Relaxed surfaces of Sr6Cd2As2S5 (R-3m)

Miller indices refer to the conventional cell with roughly a = 4.3 Å, c = 74.5 Å. A slab's termination, or an adsorbate's site, needn't be the most stable one. Unless it was free, the lattice is the bulk crystal's, which may come from another functional.

A (1 0 -1 13) slab (8 As, 8 Cd, 20 S and 24 Sr atoms), relaxed in r2SCAN+rVV10:
60
Lattice="4.3311 0 0 -2.1656 29.5333 0 0 0 26.901" pbc="T T F"
Cd 2.166 12.564 7.999
As 0 14.04 7.961
Sr 2.166 16.329 8.312
S 0 18.42 8.494
Sr 2.166 20.512 8.711
S 0 22.607 8.765
As 2.166 10.032 8.866
Sr 2.166 24.698 8.886
S 0 26.802 8.882
S 2.166 1.474 8.974
Sr 2.166 28.899 8.984
Sr 0 3.568 9.078
S 2.166 5.68 9.066
Sr 0 7.75 9.11
Cd 0 11.326 9.745
Cd 0 14.488 10.634
As 2.166 15.955 11.373
Sr 0 18.233 11.485
S 2.166 20.363 11.669
Sr 0 22.475 11.758
S 2.166 24.595 11.838
Sr 0 26.713 11.872
S 2.166 28.829 11.931
Sr 2.166 1.41 11.966
S 0 3.527 12.022
Sr 2.166 5.647 12.059
S 0 7.771 12.098
Sr 2.166 9.887 12.206
As 0 12.161 12.275
Cd 2.166 13.613 12.887
Cd 2.166 16.553 14.014
As 0 18.006 14.626
Sr 2.166 20.279 14.695
S 0 22.395 14.803
Sr 2.166 24.519 14.842
S 0 26.639 14.879
Sr 2.166 28.756 14.935
S 2.166 1.338 14.97
Sr 0 3.454 15.029
S 2.166 5.571 15.063
Sr 0 7.691 15.143
S 2.166 9.803 15.232
Sr 0 11.934 15.416
As 2.166 14.211 15.528
Cd 0 15.678 16.267
Cd 0 18.84 17.156
Sr 0 22.416 17.791
S 2.166 24.486 17.835
Sr 0 26.598 17.823
Sr 2.166 1.267 17.917
S 2.166 28.692 17.927
S 0 3.365 18.019
Sr 2.166 5.468 18.015
As 2.166 20.134 18.035
S 0 7.559 18.136
Sr 2.166 9.654 18.19
S 0 11.746 18.407
Sr 2.166 13.837 18.589
As 0 16.126 18.94
Cd 2.166 17.602 18.902

A (0001) slab (2 As, 2 Cd, 5 S and 6 Sr atoms), relaxed in r2SCAN+rVV10:
15
Lattice="4.3311 0 0 -2.1656 3.7509 0 0 0 38.1287" pbc="T T F"
Cd 0 0 7.888
As 0 2.501 8.539
Sr 2.166 1.25 10.509
S 0 0 12.218
Sr 0 2.501 13.929
S 2.166 1.25 15.641
Sr 0 0 17.353
S 0 2.501 19.064
Sr 2.166 1.25 20.776
S 0 0 22.488
Sr 0 2.501 24.2
S 2.166 1.25 25.91
Sr 0 0 27.62
As 0 2.501 29.589
Cd 2.166 1.25 30.241

A (1 0 -1 16) slab (8 As, 8 Cd, 20 S and 24 Sr atoms), relaxed in r2SCAN+rVV10 with the first 30 atoms held:
60
Lattice="4.3311 0 0 0 31.7525 0 0 0 25.6471" pbc="T T F"
As 2.166 7.445 10.613
Sr 0 5.189 10.833
S 2.166 3.075 10.938
Sr 0 0.958 11.045
Cd 0 8.947 11.004
S 2.166 30.594 11.153
Sr 0 28.477 11.26
S 2.166 26.36 11.367
Sr 0 24.244 11.474
S 2.166 22.127 11.582
Cd 0 12.021 11.73
Sr 0 20.01 11.689
S 2.166 17.894 11.796
Sr 0 15.78 11.901
As 2.166 13.524 12.121
As 0 9.808 13.526
Sr 2.166 7.552 13.746
S 0 5.438 13.851
Cd 2.166 11.31 13.917
Sr 2.166 3.321 13.958
S 0 1.205 14.065
Sr 2.166 30.84 14.173
S 0 28.724 14.28
Sr 2.166 26.607 14.387
S 0 24.49 14.495
Cd 2.166 14.384 14.643
Sr 2.166 22.373 14.602
S 0 20.257 14.709
Sr 2.166 18.143 14.814
As 0 15.887 15.034
As 0 4.969 7.591
Sr 2.166 2.761 7.929
S 0 0.674 8.074
Cd 2.166 6.204 8.157
Sr 2.166 30.369 8.217
S 0 28.254 8.276
Sr 2.166 26.178 8.431
S 0 24.048 8.484
Sr 2.166 21.971 8.646
S 0 19.818 8.697
S 0 15.579 8.92
Sr 2.166 17.754 8.854
Sr 2.166 13.525 9.022
Cd 2.166 9.726 9.099
As 0 11.19 9.063
Cd 0 13.605 16.548
Sr 0 9.807 16.625
As 2.166 12.142 16.584
S 2.166 7.752 16.727
Sr 0 5.578 16.793
S 2.166 3.514 16.95
Sr 0 1.361 17.001
Sr 0 28.906 17.216
S 2.166 31.036 17.163
Sr 0 24.715 17.43
S 2.166 26.83 17.371
Cd 0 17.127 17.49
S 2.166 22.657 17.573
Sr 0 20.571 17.718
As 2.166 18.362 18.056

A (1 0 -1 10) slab (16 As, 16 Cd, 40 S and 48 Sr atoms), relaxed in r2SCAN+rVV10:
120
Lattice="8.6623 0 0 0 27.6469 0 0 0 28.7816" pbc="T T F"
S 0 5.806 7.821
Sr 1.975 7.709 8.22
Sr 6.687 7.709 8.22
S 4.331 9.568 8.399
S 0 9.777 8.514
Cd 0 20.657 8.673
Cd 4.331 20.655 8.672
Sr 2.189 11.736 8.836
Sr 6.474 11.736 8.836
As 2.166 22.118 8.808
As 6.496 22.118 8.808
S 0 13.773 9.042
S 4.331 13.769 9.063
Sr 2.163 15.819 9.316
Sr 6.499 15.819 9.316
As 0 18.07 9.313
As 4.331 18.067 9.313
Sr 0 24.344 9.401
Sr 4.331 24.344 9.4
S 2.16 26.381 9.81
S 6.502 26.381 9.81
Sr 0 0.801 10.226
Sr 4.331 0.773 10.247
Cd 2.165 19.278 10.312
Cd 6.497 19.278 10.312
S 2.2 2.828 10.558
S 6.462 2.828 10.558
Sr 0 4.888 10.561
Sr 4.331 4.835 10.943
S 2.212 7.043 11.065
S 6.451 7.043 11.065
Sr 4.331 9.148 11.404
Sr 0 9.16 11.463
Cd 2.166 22.277 11.518
Cd 6.497 22.277 11.518
S 2.171 11.252 11.734
S 6.491 11.252 11.734
Sr 0 13.369 12.006
Sr 4.331 13.366 12.051
S 2.166 15.462 12.278
S 6.496 15.462 12.278
As 0 23.645 12.409
As 4.331 23.647 12.407
Sr 0 17.554 12.614
Sr 4.331 17.557 12.61
Sr 2.166 25.894 12.763
Sr 6.497 25.894 12.763
As 2.166 19.797 12.921
As 6.496 19.797 12.921
S 0 0.331 13.173
S 4.331 0.333 13.186
Sr 2.147 2.423 13.486
Sr 6.516 2.423 13.486
Cd 0 21.169 13.683
Cd 4.331 21.17 13.682
S 0 4.546 13.755
S 4.331 4.536 13.824
Sr 2.146 6.62 14.06
Sr 6.517 6.62 14.06
S 0 8.739 14.399
S 4.331 8.73 14.383
Sr 2.185 10.849 14.721
Sr 6.477 10.849 14.721
S 0 12.933 14.958
S 4.331 12.923 15.026
Cd 0 23.946 15.099
Cd 4.331 23.947 15.099
Sr 2.185 15.046 15.296
Sr 6.478 15.046 15.296
S 0 17.136 15.595
S 4.331 17.138 15.609
As 2.165 25.319 15.86
As 6.497 25.319 15.86
Sr 2.166 19.222 16.019
Sr 6.497 19.222 16.019
Sr 0 27.559 16.171
Sr 4.331 27.562 16.168
As 0 21.47 16.374
As 4.331 21.471 16.373
S 2.165 2.008 16.504
S 6.498 2.008 16.504
Sr 0 4.103 16.73
Sr 4.331 4.1 16.776
S 2.16 6.217 17.047
S 6.502 6.217 17.047
Sr 4.331 8.309 17.318
Cd 2.165 22.839 17.264
Cd 6.497 22.839 17.264
Sr 0 8.322 17.378
S 2.119 10.426 17.716
S 6.543 10.426 17.716
Sr 0 12.635 17.839
Sr 4.331 12.581 18.22
S 2.131 14.641 18.223
S 6.531 14.641 18.223
Sr 0 16.696 18.535
Cd 2.166 25.838 18.469
Cd 6.497 25.838 18.469
Sr 4.331 16.669 18.555
S 2.171 18.735 18.972
S 6.492 18.735 18.972
Sr 0 20.772 19.382
Sr 4.331 20.772 19.381
Sr 2.168 1.65 19.466
Sr 6.494 1.65 19.466
As 0 27.049 19.468
As 4.331 27.046 19.469
S 0 3.7 19.718
S 4.331 3.697 19.74
Sr 2.142 5.733 19.946
Sr 6.52 5.733 19.946
As 2.165 22.998 19.974
As 6.498 22.998 19.974
Cd 0 24.462 20.109
Cd 4.331 24.459 20.109
S 4.331 7.692 20.267
S 0 7.901 20.383
Sr 2.356 9.76 20.561
Sr 6.306 9.76 20.561
S 4.331 11.663 20.96
